Relaxed structures from a DFT study of Zn on Sn's site in free-standing monolayer SnO

They can include metastable forms and reference structures, such as a clean host or a free molecule. Learned potentials proposed many of the starting structures, and made any amorphous part.

A slab (O50Sn49Zn, charge +2), relaxed in r2SCAN+rVV10:
100
Lattice="18.7767 0 0 0 18.7767 0 0 0 18" pbc="T T F"
Sn 1.571 16.667 7.361
Sn 6.075 16.975 7.581
Sn 16.82 2.046 7.846
Sn 16.479 16.653 7.788
Sn 1.763 1.902 7.857
Sn 5.607 1.83 7.966
Sn 13.267 2.055 8.044
Sn 13.207 5.746 8.018
Sn 9.144 9.258 8.043
Sn 13.078 9.275 8.03
Sn 12.994 12.95 8.049
Sn 16.767 12.965 8.041
Sn 1.923 13.13 8.009
Sn 9.431 13.134 8.03
Sn 5.793 13.231 8.011
O 3.8 16.822 8.014
Sn 9.544 1.95 8.082
Sn 9.213 5.519 8.072
Sn 17.148 5.832 8.11
Sn 13.121 16.91 8.106
Sn 9.729 17.061 8.076
Sn 5.447 5.509 8.183
Sn 1.937 5.709 8.221
Sn 5.567 9.373 8.193
Sn 17.085 9.459 8.176
Sn 2.051 9.501 8.27
O 18.461 16.679 8.675
O 1.731 18.4 8.677
O 16.641 18.703 8.678
O 18.721 1.733 9.018
O 1.87 15.178 8.955
O 5.805 15.348 9.026
O 7.785 17.075 9.035
O 5.592 18.606 8.997
O 3.533 1.519 9.127
O 7.465 1.792 9.057
O 1.865 3.62 9.133
O 17.063 3.875 9.116
O 11.185 5.648 9.07
O 15.219 5.827 9.125
O 11.036 9.208 9.101
O 15.079 9.356 9.127
O 9.228 11.203 9.125
O 0.05 13.195 9.082
O 13.038 14.887 9.132
O 9.567 15.117 9.137
O 13.297 0.14 9.17
O 11.454 2.068 9.239
O 15.143 2.078 9.223
O 9.115 7.351 9.238
O 5.663 11.447 9.194
O 14.839 12.908 9.188
O 7.574 13.325 9.234
O 3.914 13.506 9.191
O 16.68 14.798 9.179
Zn 18.556 18.578 9.183
O 5.399 3.482 9.286
O 13.283 3.985 9.266
O 7.277 5.408 9.324
O 5.517 7.421 9.268
O 13.12 7.508 9.34
O 12.979 11.025 9.284
O 11.177 12.989 9.329
O 14.913 16.771 9.327
O 9.602 0.188 9.369
O 9.343 3.703 9.367
O 2.023 7.609 9.379
O 17.152 7.661 9.395
O 7.345 9.351 9.437
O 0.232 9.588 9.435
O 16.944 11.286 9.431
O 2.112 11.5 9.365
O 0.186 5.686 9.5
O 11.432 17.014 9.472
Sn 3.614 18.322 9.535
O 3.685 5.519 9.552
O 3.874 9.506 9.585
Sn 3.815 15.468 9.655
Sn 18.626 15.098 10.15
Sn 7.631 0.027 10.321
Sn 15.165 0.049 10.263
Sn 7.689 15.219 10.299
Sn 0.018 3.649 10.38
Sn 7.421 3.584 10.445
Sn 11.35 3.899 10.415
Sn 15.175 3.946 10.366
Sn 11.131 7.435 10.359
Sn 15.09 7.575 10.419
Sn 11.102 11.064 10.388
Sn 14.915 11.13 10.437
Sn 7.508 11.317 10.435
Sn 14.871 14.839 10.396
Sn 11.499 0.191 10.501
Sn 3.612 3.545 10.482
Sn 7.37 7.381 10.501
Sn 0.08 11.451 10.515
Sn 3.915 11.461 10.543
Sn 11.309 14.955 10.45
Sn 3.802 7.502 10.639
Sn 0.16 7.622 10.618

A slab (O50Sn49Zn, charge +2, net moment 2 μB), relaxed in r2SCAN+rVV10:
100
Lattice="18.7767 0 0 0 18.7767 0 0 0 18" pbc="T T F"
Sn 1.711 16.785 7.547
Sn 1.839 1.81 7.736
Sn 16.756 2.054 7.723
Sn 16.563 16.738 7.676
Sn 5.935 16.926 7.717
Sn 5.684 1.745 7.873
Sn 9.508 1.954 7.943
Sn 13.173 2.056 7.886
Sn 5.501 5.511 7.931
Sn 1.967 5.594 7.943
Sn 9.172 9.299 7.928
Sn 5.533 9.457 7.938
Sn 13.083 12.928 7.866
Sn 16.828 12.989 7.886
Sn 9.445 13.089 7.879
Sn 1.883 13.256 7.889
Sn 5.721 13.302 7.89
Sn 13.118 16.889 7.873
Sn 9.656 16.969 7.913
Sn 9.203 5.627 7.958
Sn 17.112 5.781 7.965
Sn 17.115 9.39 8.025
Sn 2.006 9.506 7.992
Sn 13.122 9.125 8.133
Sn 13.164 5.935 8.197
O 3.79 16.878 8.437
O 16.632 0.024 8.641
O 18.47 16.788 8.699
O 18.668 1.841 8.825
O 1.747 18.573 8.828
O 13.211 0.124 8.935
O 3.698 1.59 8.939
O 13.1 14.869 8.901
O 7.564 1.809 9.017
O 1.92 3.561 8.986
O 16.946 3.889 9.047
O 2.023 7.538 9.029
O 5.496 7.468 8.974
O 11.103 9.194 9.034
O 5.605 11.468 9.029
O 18.759 13.216 9.002
O 3.818 13.457 9.037
O 16.665 14.866 8.957
O 9.589 15.006 8.991
O 1.809 15.19 9.033
O 7.799 16.974 9.021
O 9.627 0.12 9.123
O 15 2.103 9.085
O 5.528 3.522 9.073
O 13.198 4.078 9.13
O 7.301 5.503 9.15
O 11.177 5.79 9.056
O 15.148 5.876 9.066
O 15.123 9.263 9.071
O 13.073 10.955 9.142
O 9.295 11.176 9.072
O 2.011 11.491 9.114
O 11.281 12.937 9.126
O 14.896 12.892 9.063
O 7.589 13.241 9.062
O 5.794 15.229 9.083
O 14.894 16.827 9.13
O 5.702 18.635 9.097
O 11.415 2.09 9.154
O 9.364 3.801 9.198
O 0.203 5.595 9.211
O 9.098 7.453 9.162
O 7.305 9.412 9.19
O 0.235 9.509 9.25
O 16.964 11.223 9.24
O 11.427 16.93 9.246
Zn 18.553 18.69 9.179
O 3.731 5.491 9.257
O 17.19 7.573 9.256
O 3.8 9.517 9.29
O 13.129 7.537 9.622
Sn 3.668 18.496 9.842
Sn 3.783 15.326 9.971
Sn 15.055 0.05 10.118
Sn 18.6 15.123 10.098
Sn 0.045 3.617 10.194
Sn 15.116 3.917 10.245
Sn 11.362 14.925 10.248
Sn 14.895 14.884 10.2
Sn 7.708 15.105 10.225
Sn 11.456 0.107 10.3
Sn 3.702 3.541 10.261
Sn 7.419 3.651 10.294
Sn 11.27 3.906 10.297
Sn 3.778 7.499 10.322
Sn 7.265 7.467 10.305
Sn 11.16 11.099 10.255
Sn 15.011 11.134 10.291
Sn 7.452 11.334 10.271
Sn 0.112 11.409 10.337
Sn 3.827 11.473 10.31
Sn 7.675 18.769 10.252
Sn 0.263 7.535 10.376
Sn 10.999 7.512 10.416
Sn 15.251 7.568 10.453

A slab (O50Sn49Zn), relaxed in r2SCAN+rVV10:
100
Lattice="18.7767 0 0 0 18.7767 0 0 0 18" pbc="T T F"
Sn 1.88 1.828 7.736
Sn 16.727 1.87 7.723
Sn 16.685 16.735 7.711
Sn 2.006 16.863 7.714
Sn 9.29 9.283 7.841
Sn 5.707 1.89 7.894
Sn 13.138 1.925 7.885
Sn 9.492 1.991 7.938
Sn 5.526 5.548 7.876
Sn 1.804 5.559 7.873
Sn 9.4 5.663 7.879
Sn 16.953 5.694 7.865
Sn 13.254 5.758 7.869
Sn 5.511 9.315 7.866
Sn 1.879 9.442 7.923
Sn 13.195 9.403 7.87
Sn 17.053 9.495 7.925
Sn 9.314 13.049 7.872
Sn 13.045 13.02 7.865
Sn 5.687 13.176 7.862
Sn 16.917 13.156 7.865
Sn 1.972 13.253 7.864
Sn 13 16.832 7.885
Sn 9.441 16.948 7.94
Sn 5.812 17.009 7.888
O 18.715 16.768 8.623
O 18.645 1.806 8.768
O 16.731 18.636 8.815
O 3.739 1.816 8.932
O 16.831 3.734 8.902
O 11.222 9.326 8.924
O 3.895 16.978 8.933
O 1.854 18.701 8.917
O 1.801 3.606 8.989
O 13.242 3.878 8.999
O 7.441 5.607 8.972
O 11.357 5.75 8.981
O 5.48 7.408 9.036
O 1.833 7.474 8.986
O 17.041 7.597 9.037
O 7.369 9.263 9.011
O 15.153 9.476 9.009
O 9.264 11.116 9.02
O 5.592 11.236 8.967
O 1.954 11.406 9.032
O 14.962 13.074 8.961
O 0.08 13.302 8.996
O 12.995 14.877 9.012
O 9.374 14.97 8.991
O 2.004 15.142 9.046
O 5.775 15.109 8.995
O 14.846 16.77 9.015
O 13.097 18.767 8.992
O 5.749 0.086 9.137
O 9.501 0.112 9.074
O 14.98 1.863 9.078
O 7.613 1.981 9.07
O 5.589 3.711 9.118
O 9.469 3.884 9.142
O 3.63 5.515 9.074
O 18.761 5.552 9.123
O 15.131 5.756 9.078
O 9.329 7.471 9.117
O 13.247 7.617 9.115
O 3.691 9.38 9.147
O 13.106 11.186 9.13
O 17.013 11.381 9.127
O 11.145 12.982 9.057
O 7.493 13.089 9.12
O 3.865 13.253 9.065
O 16.791 14.99 9.059
O 11.36 2.007 9.153
O 0.113 9.498 9.206
O 11.234 16.87 9.206
O 7.644 16.992 9.169
Zn 18.676 18.663 9.212
Sn 3.727 0.003 10.15
Sn 18.694 3.572 10.113
Sn 0.007 15.174 10.093
Sn 14.999 18.699 10.142
Sn 3.666 3.642 10.205
Sn 7.519 3.817 10.25
Sn 15.067 3.798 10.192
Sn 11.377 3.906 10.242
Sn 3.663 7.436 10.235
Sn 7.404 7.44 10.208
Sn 11.284 7.552 10.207
Sn 15.138 7.612 10.234
Sn 11.171 11.134 10.207
Sn 7.428 11.162 10.203
Sn 3.792 11.331 10.225
Sn 15.047 11.29 10.23
Sn 11.193 14.901 10.24
Sn 14.909 14.929 10.189
Sn 7.564 15.022 10.242
Sn 3.875 15.137 10.187
Sn 7.617 0.107 10.289
Sn 11.323 0.053 10.282
Sn 0.053 7.506 10.263
Sn 0.105 11.432 10.265

A slab (O50Sn49Zn, charge +1, net moment 1 μB), relaxed in r2SCAN+rVV10:
100
Lattice="18.7767 0 0 0 18.7767 0 0 0 18" pbc="T T F"
Sn 1.905 2.052 7.68
Sn 17.033 2.119 7.664
Sn 1.903 16.648 7.68
Sn 16.971 16.638 7.671
Sn 5.486 1.859 7.844
Sn 13.197 1.928 7.831
Sn 9.429 9.355 7.846
Sn 5.543 16.884 7.841
Sn 13.175 16.918 7.827
Sn 9.304 1.779 7.905
Sn 9.367 5.451 7.863
Sn 5.655 5.624 7.857
Sn 13.112 5.557 7.878
Sn 16.926 5.843 7.91
Sn 1.889 5.862 7.901
Sn 13.007 9.347 7.893
Sn 5.79 9.406 7.872
Sn 16.836 12.946 7.915
Sn 1.88 12.951 7.895
Sn 5.739 13.165 7.855
Sn 13.065 13.188 7.881
Sn 9.431 13.295 7.867
Sn 9.341 17.054 7.902
Sn 1.941 9.432 7.963
Sn 16.788 9.398 7.985
O 1.928 18.72 8.509
O 16.95 18.764 8.485
O 11.341 1.788 8.937
O 0.044 1.927 8.92
O 15.249 1.952 8.927
O 1.838 3.929 8.928
O 17.007 3.906 8.945
O 9.408 7.367 8.93
O 9.451 11.341 8.903
O 0.002 16.78 8.9
O 15.185 16.861 8.942
O 13.397 0.048 8.991
O 7.346 1.783 8.992
O 3.583 1.952 9.026
O 5.542 3.732 9.027
O 3.785 5.74 9.039
O 15.01 5.656 9.038
O 13.011 7.402 9.023
O 5.774 7.502 9.017
O 3.941 9.433 9.044
O 18.743 9.429 9.037
O 5.829 11.309 9.031
O 12.98 11.294 8.986
O 3.834 13.068 8.974
O 1.829 14.819 9.004
O 16.9 14.867 8.976
O 13.169 15.135 9.045
O 3.628 16.741 8.979
O 7.406 17.012 9.003
O 11.349 17.081 8.966
O 5.378 18.754 9.028
O 9.341 3.552 9.127
O 13.226 3.671 9.107
O 11.229 5.428 9.052
O 7.523 5.497 9.061
O 0.016 5.847 9.109
O 7.659 9.376 9.109
O 14.8 9.364 9.122
O 18.724 12.955 9.053
O 14.91 13.111 9.076
O 7.628 13.268 9.08
O 11.24 13.307 9.129
O 5.643 15.028 9.053
O 9.41 15.25 9.074
Zn 0.066 18.742 9.135
O 16.804 7.613 9.237
O 1.954 7.664 9.224
O 11.189 9.335 9.16
O 1.948 11.203 9.248
O 16.742 11.184 9.242
O 9.342 0.041 9.27
Sn 15.311 0.019 9.773
Sn 3.477 18.733 10.05
Sn 11.302 0.046 10.237
Sn 11.263 3.625 10.238
Sn 7.415 3.656 10.232
Sn 0.053 3.841 10.158
Sn 3.683 3.826 10.187
Sn 15.135 3.809 10.191
Sn 7.6 7.441 10.206
Sn 11.184 7.389 10.22
Sn 7.653 11.317 10.209
Sn 11.191 11.306 10.224
Sn 3.735 14.924 10.186
Sn 18.772 14.919 10.165
Sn 15.046 14.981 10.197
Sn 7.506 15.125 10.232
Sn 11.276 15.178 10.236
Sn 7.311 0.008 10.257
Sn 14.872 7.5 10.284
Sn 0.007 7.635 10.336
Sn 3.902 7.576 10.259
Sn 14.821 11.241 10.286
Sn 18.753 11.203 10.327
Sn 3.925 11.268 10.251

A slab (O50Sn49Zn, charge +2), relaxed in HSE06:
100
Lattice="18.8887 0 0 0 18.8887 0 0 0 18" pbc="T T F"
Sn 13.239 1.892 7.339
Sn 17.176 1.992 7.294
Sn 13.303 5.537 7.344
Sn 17.14 5.937 7.265
Sn 1.871 1.925 7.391
Sn 9.277 2.029 7.367
Sn 1.9 5.948 7.407
Sn 6.009 13.104 7.404
Sn 5.711 17.03 7.405
Sn 9.434 17.173 7.403
Sn 5.403 1.906 7.465
Sn 9.351 5.484 7.47
Sn 5.484 5.69 7.533
Sn 13.076 9.276 7.509
Sn 5.812 9.421 7.528
Sn 9.644 13.25 7.531
Sn 9.542 9.231 7.555
Sn 1.905 9.724 7.559
Sn 16.899 9.71 7.588
Sn 2.079 13.136 7.609
Sn 1.935 16.727 7.655
Sn 13.324 17.085 7.671
Sn 13.177 13.201 7.824
O 17.238 3.885 8.196
Sn 16.703 13.318 8.241
O 11.346 2.041 8.314
O 1.802 3.852 8.324
O 11.402 5.37 8.437
O 15.327 5.71 8.427
O 7.319 2.002 8.482
O 4.058 13.114 8.475
O 5.929 15.031 8.462
O 9.459 15.277 8.511
O 15.367 17.623 8.484
O 5.524 0.047 8.594
O 9.358 0.251 8.572
O 0.038 1.792 8.581
O 13.557 3.648 8.556
O 7.353 5.536 8.624
O 0.059 5.885 8.606
O 13.208 7.306 8.614
O 17.054 7.767 8.56
O 1.853 7.863 8.623
O 14.925 9.354 8.644
O 3.869 9.626 8.633
O 9.644 11.237 8.582
O 12.998 11.197 8.627
O 18.727 16.147 8.583
O 7.549 17.163 8.598
O 13.226 0.199 8.691
O 15.652 1.791 8.702
O 5.301 3.757 8.67
O 9.463 7.222 8.707
O 5.63 7.59 8.732
O 7.742 9.288 8.735
O 18.838 9.748 8.671
O 5.971 11.281 8.694
O 7.831 13.181 8.721
O 3.935 16.796 8.67
O 11.254 17.226 8.655
O 3.439 1.757 8.785
O 9.327 3.72 8.812
O 3.588 5.83 8.759
O 11.306 9.162 8.89
O 11.377 13.426 8.913
O 2.106 14.856 8.932
O 1.947 11.505 8.978
O 1.802 18.347 8.978
O 16.68 11.355 9.101
O 18.659 13.207 9.106
Sn 16.973 16.768 9.142
O 13.3 15.541 9.177
O 14.629 13.099 9.433
Zn 0.155 0.127 9.575
Sn 15.385 3.835 9.626
Sn 0.024 3.931 9.604
Sn 7.452 0.13 9.734
Sn 11.241 0.22 9.727
Sn 11.344 3.681 9.723
Sn 15.13 7.455 9.728
Sn 7.684 15.178 9.744
Sn 7.35 3.726 9.826
Sn 3.519 3.813 9.811
Sn 11.366 7.202 9.835
Sn 18.871 7.758 9.788
Sn 4.178 14.967 9.798
Sn 7.558 7.405 9.868
Sn 3.736 7.726 9.861
Sn 11.287 11.138 9.938
Sn 7.793 11.273 9.855
Sn 4.042 11.382 9.869
O 16.41 15.033 9.851
Sn 11.192 15.388 9.929
Sn 3.741 18.748 9.897
Sn 15.045 0.28 10
Sn 14.793 11.007 10.112
Sn 0.026 11.314 10.12
Sn 0.433 14.849 10.221
O 17.409 18.365 10.174
Sn 14.492 14.739 10.735

A slab (O50Sn49Zn, charge +1, net moment 1 μB), relaxed in HSE06:
100
Lattice="18.8887 0 0 0 18.8887 0 0 0 18" pbc="T T F"
Sn 1.928 2.06 7.702
Sn 17.14 2.139 7.667
Sn 17.079 16.728 7.668
Sn 1.926 16.751 7.7
Sn 13.259 1.938 7.826
Sn 13.241 17.011 7.82
Sn 9.344 1.787 7.918
Sn 5.516 1.876 7.861
Sn 9.425 5.486 7.89
Sn 13.185 5.584 7.902
Sn 5.693 5.663 7.882
Sn 1.901 5.896 7.919
Sn 17.021 5.873 7.93
Sn 9.494 9.41 7.879
Sn 13.082 9.399 7.925
Sn 5.83 9.459 7.899
Sn 1.891 13.018 7.91
Sn 16.933 13.017 7.929
Sn 5.774 13.231 7.881
Sn 13.143 13.264 7.903
Sn 9.49 13.366 7.893
Sn 5.57 16.971 7.86
Sn 9.382 17.146 7.913
Sn 16.879 9.446 8.008
Sn 1.947 9.482 7.982
O 1.946 18.828 8.541
O 17.06 18.875 8.492
O 11.401 1.785 8.931
O 0.05 1.941 8.907
O 15.351 1.956 8.928
O 1.854 3.957 8.936
O 9.517 11.409 8.927
O 0.005 16.874 8.885
O 15.286 16.965 8.938
O 13.485 0.046 8.968
O 7.378 1.791 9.004
O 3.612 1.97 9.042
O 5.576 3.763 9.038
O 17.111 3.928 8.95
O 3.809 5.782 9.047
O 9.472 7.408 8.951
O 13.083 7.433 9.04
O 5.818 7.548 9.038
O 18.843 9.478 9.047
O 13.055 11.366 9.002
O 3.854 13.131 8.984
O 1.839 14.895 9.002
O 17.002 14.952 8.968
O 13.249 15.236 9.049
O 3.653 16.827 8.998
O 7.438 17.104 9.012
O 11.412 17.188 8.955
O 5.405 18.86 9.02
O 9.39 3.56 9.133
O 13.301 3.675 9.11
O 11.293 5.446 9.071
O 7.575 5.53 9.079
O 15.092 5.676 9.053
O 0.014 5.884 9.113
O 7.715 9.431 9.126
O 14.876 9.414 9.147
O 3.967 9.486 9.051
O 5.871 11.371 9.053
O 18.83 13.022 9.058
O 14.995 13.193 9.088
O 7.68 13.343 9.095
O 11.309 13.395 9.142
O 5.674 15.101 9.067
O 9.463 15.345 9.084
Zn 0.069 18.851 9.124
O 1.963 7.711 9.234
O 16.891 7.651 9.247
O 11.262 9.388 9.187
O 16.83 11.245 9.247
O 9.385 0.035 9.267
O 1.954 11.259 9.254
Sn 15.393 0.016 9.705
Sn 0.054 3.861 10.148
Sn 18.885 15.004 10.148
Sn 3.515 18.844 10.054
Sn 7.345 0.002 10.249
Sn 11.348 0.04 10.221
Sn 11.327 3.631 10.233
Sn 7.459 3.678 10.233
Sn 15.22 3.819 10.186
Sn 3.708 3.854 10.188
Sn 11.254 7.428 10.231
Sn 7.65 7.485 10.216
Sn 7.702 11.381 10.218
Sn 11.264 11.375 10.234
Sn 3.753 15 10.186
Sn 15.138 15.075 10.186
Sn 7.548 15.207 10.233
Sn 11.344 15.274 10.23
Sn 14.957 7.535 10.291
Sn 3.922 7.622 10.26
Sn 0.003 7.675 10.333
Sn 3.942 11.326 10.252
Sn 14.91 11.309 10.291
Sn 18.861 11.264 10.323

A slab (O50Sn49Zn), relaxed in HSE06:
100
Lattice="18.8887 0 0 0 18.8887 0 0 0 18" pbc="T T F"
Sn 16.813 1.873 7.749
Sn 2.003 16.97 7.742
Sn 1.87 1.833 7.752
Sn 16.789 16.824 7.751
Sn 5.739 1.906 7.894
Sn 13.225 1.936 7.893
Sn 9.562 2.01 7.934
Sn 1.806 5.579 7.875
Sn 5.557 5.571 7.889
Sn 9.459 5.702 7.898
Sn 17.044 5.732 7.868
Sn 13.333 5.808 7.883
Sn 9.33 9.332 7.87
Sn 5.541 9.357 7.887
Sn 1.902 9.496 7.924
Sn 13.261 9.467 7.887
Sn 17.157 9.561 7.923
Sn 9.351 13.116 7.887
Sn 13.113 13.086 7.882
Sn 17.019 13.237 7.879
Sn 1.999 13.34 7.875
Sn 5.717 13.255 7.878
Sn 13.08 16.914 7.893
Sn 9.5 17.045 7.932
Sn 5.841 17.122 7.887
O 18.821 16.867 8.672
O 18.728 1.811 8.789
O 16.814 18.731 8.841
O 3.755 1.826 8.916
O 16.912 3.761 8.896
O 11.274 9.384 8.937
O 3.917 17.097 8.93
O 1.851 18.819 8.929
O 9.572 0.118 9.05
O 7.672 2 9.047
O 1.792 3.614 8.993
O 13.329 3.913 8.992
O 7.485 5.631 8.975
O 11.433 5.797 8.992
O 5.5 7.43 9.046
O 1.84 7.509 8.971
O 17.149 7.655 9.022
O 7.395 9.301 9.035
O 15.249 9.545 8.998
O 9.293 11.173 9.035
O 5.618 11.295 8.967
O 1.982 11.479 9.022
O 15.047 13.142 8.96
O 0.094 13.384 8.987
O 13.059 14.944 9.019
O 9.42 15.055 8.98
O 5.81 15.218 8.987
O 14.922 16.847 9.028
O 13.174 18.866 8.978
O 5.789 0.1 9.128
O 15.059 1.869 9.097
O 11.442 2.024 9.145
O 5.621 3.723 9.121
O 9.54 3.911 9.138
O 3.638 5.527 9.068
O 18.862 5.582 9.109
O 15.222 5.809 9.081
O 9.378 7.51 9.135
O 13.327 7.681 9.123
O 13.176 11.249 9.146
O 17.125 11.454 9.124
O 11.191 13.043 9.057
O 7.521 13.168 9.131
O 3.9 13.34 9.08
O 16.891 15.063 9.083
O 2.026 15.237 9.055
O 7.696 17.106 9.146
O 3.709 9.424 9.152
O 0.127 9.562 9.186
O 11.298 16.959 9.192
Zn 18.773 18.774 9.236
Sn 3.752 0.014 10.135
Sn 18.788 3.601 10.103
Sn 0.014 15.242 10.101
Sn 15.069 18.798 10.141
Sn 3.68 3.653 10.191
Sn 7.57 3.83 10.233
Sn 15.151 3.829 10.183
Sn 11.452 3.929 10.23
Sn 3.672 7.464 10.222
Sn 7.439 7.468 10.212
Sn 0.054 7.555 10.236
Sn 11.351 7.601 10.21
Sn 15.234 7.673 10.22
Sn 7.454 11.226 10.206
Sn 11.223 11.199 10.208
Sn 3.815 11.394 10.217
Sn 15.14 11.355 10.219
Sn 0.117 11.496 10.244
Sn 11.244 14.985 10.224
Sn 14.989 15.001 10.189
Sn 7.604 15.125 10.223
Sn 3.906 15.24 10.179
Sn 11.391 0.047 10.255
Sn 7.673 0.114 10.258

A slab (O50Sn49Zn, charge +2), relaxed in HSE06:
100
Lattice="18.8887 0 0 0 18.8887 0 0 0 18" pbc="T T F"
Sn 13.088 1.979 7.475
Sn 13.074 16.936 7.476
Sn 1.905 2.149 7.69
Sn 1.924 16.693 7.684
Sn 17.141 2.389 7.791
Sn 17.096 16.467 7.786
Sn 9.201 17.152 7.828
Sn 9.186 1.783 7.85
Sn 5.421 1.902 7.882
Sn 9.478 5.398 7.869
Sn 13.233 5.592 7.883
Sn 5.693 5.664 7.896
Sn 5.887 9.438 7.915
Sn 9.541 9.414 7.873
Sn 13.028 9.414 7.923
Sn 5.762 13.214 7.877
Sn 13.18 13.257 7.887
Sn 9.507 13.446 7.863
Sn 5.468 16.981 7.868
Sn 1.877 5.994 8.021
Sn 1.892 12.921 8.002
O 17.121 18.86 7.982
Sn 16.973 5.966 8.115
Sn 1.942 9.468 8.121
Sn 16.922 12.931 8.107
Sn 16.861 9.456 8.176
O 13.724 0.017 8.378
O 1.91 18.837 8.443
O 11.381 17.272 8.646
O 11.399 1.684 8.668
O 0.021 1.994 8.868
O 9.554 7.309 8.887
O 9.57 11.503 8.864
O 18.883 16.818 8.853
Zn 0.017 18.853 8.872
O 5.312 0 9.049
O 7.305 1.793 9.004
O 13.49 3.416 8.951
O 1.825 4.03 8.966
O 11.409 5.274 9.049
O 7.623 5.458 9.041
O 12.988 7.459 8.985
O 5.952 11.353 9.049
O 12.955 11.376 8.962
O 3.875 13.061 9.034
O 1.852 14.838 9.014
O 13.415 15.487 8.955
O 3.593 16.826 9.038
O 7.334 17.131 9.011
O 3.535 2.01 9.073
O 5.534 3.779 9.079
O 3.816 5.839 9.085
O 5.909 7.527 9.059
O 4.041 9.462 9.083
O 7.693 13.398 9.062
O 11.385 13.575 9.095
O 5.623 15.096 9.054
O 9.436 15.452 9.087
O 9.313 0.031 9.216
O 9.416 3.456 9.158
O 17.055 4.079 9.191
O 14.969 5.721 9.173
O 7.826 9.417 9.151
O 14.788 9.434 9.186
O 18.816 9.476 9.213
O 18.871 12.951 9.2
O 14.89 13.164 9.182
O 16.986 14.789 9.213
Sn 15.521 18.886 9.155
O 0.012 5.957 9.266
O 11.199 9.403 9.285
O 1.979 7.757 9.431
O 1.99 11.194 9.428
O 15.879 1.842 9.55
O 16.817 7.677 9.457
O 16.779 11.237 9.46
O 15.826 17.031 9.542
Sn 11.257 0.017 10.022
Sn 11.395 3.48 10.138
Sn 11.388 15.413 10.126
Sn 3.39 18.861 10.05
Sn 7.448 3.67 10.248
Sn 3.681 3.896 10.228
Sn 7.736 7.441 10.199
Sn 11.248 7.408 10.235
Sn 7.764 11.413 10.197
Sn 11.239 11.406 10.237
Sn 3.746 14.97 10.211
Sn 7.506 15.221 10.229
Sn 7.222 0.011 10.259
Sn 15.133 3.818 10.338
Sn 0.082 3.941 10.268
Sn 3.997 7.634 10.335
Sn 4.022 11.288 10.317
Sn 0.059 14.945 10.256
Sn 15.076 15.062 10.343
Sn 14.827 7.573 10.379
Sn 14.795 11.302 10.377
Sn 0.012 7.709 10.525
Sn 0.008 11.237 10.507

A slab (O50Sn49Zn, charge -1, net moment 1 μB), relaxed in r2SCAN+rVV10:
100
Lattice="18.7767 0 0 0 18.7767 0 0 0 18" pbc="T T F"
Sn 16.745 16.736 7.727
Sn 1.755 1.749 7.81
Sn 16.873 1.843 7.773
Sn 1.872 16.829 7.754
Sn 5.573 1.836 7.913
Sn 9.474 1.966 7.935
Sn 13.259 1.954 7.887
Sn 5.488 5.506 7.903
Sn 1.827 5.608 7.908
Sn 9.354 5.565 7.894
Sn 13.259 5.717 7.885
Sn 17.014 5.739 7.901
Sn 9.274 9.24 7.863
Sn 5.595 9.349 7.885
Sn 13.114 9.343 7.881
Sn 1.955 9.499 7.924
Sn 17.003 9.496 7.925
Sn 13 13.026 7.873
Sn 9.36 13.123 7.883
Sn 16.864 13.103 7.874
Sn 1.961 13.234 7.872
Sn 5.758 13.233 7.874
Sn 13.094 16.893 7.884
Sn 5.74 17.009 7.9
Sn 9.479 17.035 7.936
O 18.671 16.69 8.693
O 16.744 18.641 8.733
O 16.94 3.82 8.939
O 0.036 13.2 8.949
O 3.834 16.905 8.949
O 1.799 18.627 8.927
O 13.209 0.053 8.986
O 3.627 1.779 9
O 18.665 1.784 8.961
O 7.538 1.933 9.012
O 1.776 3.659 8.973
O 7.392 5.515 9
O 11.32 5.661 8.965
O 5.52 7.407 9.009
O 1.919 7.58 9.012
O 11.151 9.252 8.984
O 15.053 9.439 8.984
O 9.286 11.137 8.956
O 5.71 11.297 8.967
O 14.878 13.02 8.973
O 3.917 13.257 9.021
O 12.999 14.913 8.972
O 5.805 15.131 9.038
O 9.435 15.081 8.979
O 9.516 0.154 9.134
O 15.103 1.931 9.094
O 11.409 2.015 9.072
O 5.506 3.652 9.134
O 13.294 3.881 9.054
O 3.635 5.546 9.139
O 15.156 5.78 9.061
O 9.284 7.372 9.104
O 13.184 7.552 9.136
O 17.03 7.661 9.099
O 7.417 9.258 9.093
O 3.808 9.448 9.145
O 0.125 9.546 9.108
O 13.007 11.143 9.098
O 2.01 11.415 9.091
O 11.137 13.031 9.126
O 7.587 13.171 9.148
O 16.751 14.897 9.067
O 1.956 15.056 9.09
O 14.894 16.765 9.066
O 7.643 17.047 9.113
O 5.658 0.052 9.157
O 9.429 3.799 9.181
O 0.047 5.689 9.162
O 16.926 11.327 9.169
O 11.311 16.966 9.175
Zn 18.641 18.599 9.786
Sn 18.732 15.112 10.135
Sn 3.596 3.621 10.23
Sn 18.733 3.606 10.181
Sn 7.454 3.727 10.25
Sn 11.387 3.849 10.236
Sn 15.154 3.822 10.207
Sn 7.395 7.382 10.22
Sn 3.72 7.487 10.244
Sn 11.235 7.459 10.216
Sn 15.108 7.606 10.239
Sn 11.132 11.129 10.21
Sn 7.5 11.215 10.21
Sn 14.964 11.247 10.224
Sn 0.085 11.42 10.248
Sn 3.872 11.379 10.223
Sn 14.9 14.915 10.191
Sn 11.235 14.995 10.231
Sn 3.846 15.112 10.194
Sn 7.61 15.108 10.239
Sn 3.594 18.712 10.181
Sn 15.134 18.722 10.152
Sn 7.562 0.112 10.273
Sn 11.407 0.11 10.261
Sn 0.095 7.595 10.264
